Relaxed structures: Fm-3m Ir(100) on P-4m2 AlInAs2(001) [zincblende (100)]

5 cells of Ir(100) on 2 of AlInAs2(001), with [031] along [110]; the film is strained by −3.4% and −3.4% in the plane and +2.5% along its normal. The learned potential PET-MAD placed the film on the substrate, for up to three pairs of terminations. DFT then relaxed up to 6 Å on each side of the interface, with the rest of the substrate held and the rest of the film rigid, and the same atoms of each slab alone.

The strained slab of Fm-3m Ir(100) alone (Ir35), relaxed in r2SCAN+rVV10:
35
Lattice="4.1398 4.1398 0 -4.1398 4.1398 0 0 0 25.6" pbc="T T F"
Ir 0.586 2.589 6.967
Ir -1.898 3.417 6.967
Ir 3.898 4.245 6.967
Ir 1.414 5.073 6.967
Ir -1.069 5.901 6.967
Ir -1.072 1.762 8.864
Ir 2.24 3.418 8.864
Ir -0.244 4.246 8.864
Ir -2.727 5.074 8.864
Ir 0.584 6.73 8.864
Ir 0.583 2.591 10.829
Ir -1.901 3.419 10.829
Ir 3.895 4.247 10.829
Ir 1.411 5.075 10.829
Ir -1.073 5.903 10.829
Ir -1.073 1.765 12.8
Ir 2.239 3.421 12.8
Ir -0.245 4.249 12.8
Ir -2.729 5.077 12.8
Ir 0.583 6.733 12.8
Ir 0.583 2.592 14.772
Ir -1.901 3.42 14.772
Ir 3.895 4.247 14.772
Ir 1.411 5.075 14.772
Ir -1.073 5.903 14.772
Ir -1.072 1.762 16.736
Ir 2.24 3.418 16.736
Ir -0.244 4.246 16.736
Ir -2.728 5.074 16.736
Ir 0.584 6.73 16.736
Ir 0.586 2.589 18.633
Ir -1.898 3.417 18.633
Ir 3.898 4.245 18.633
Ir 1.414 5.073 18.633
Ir -1.07 5.901 18.633
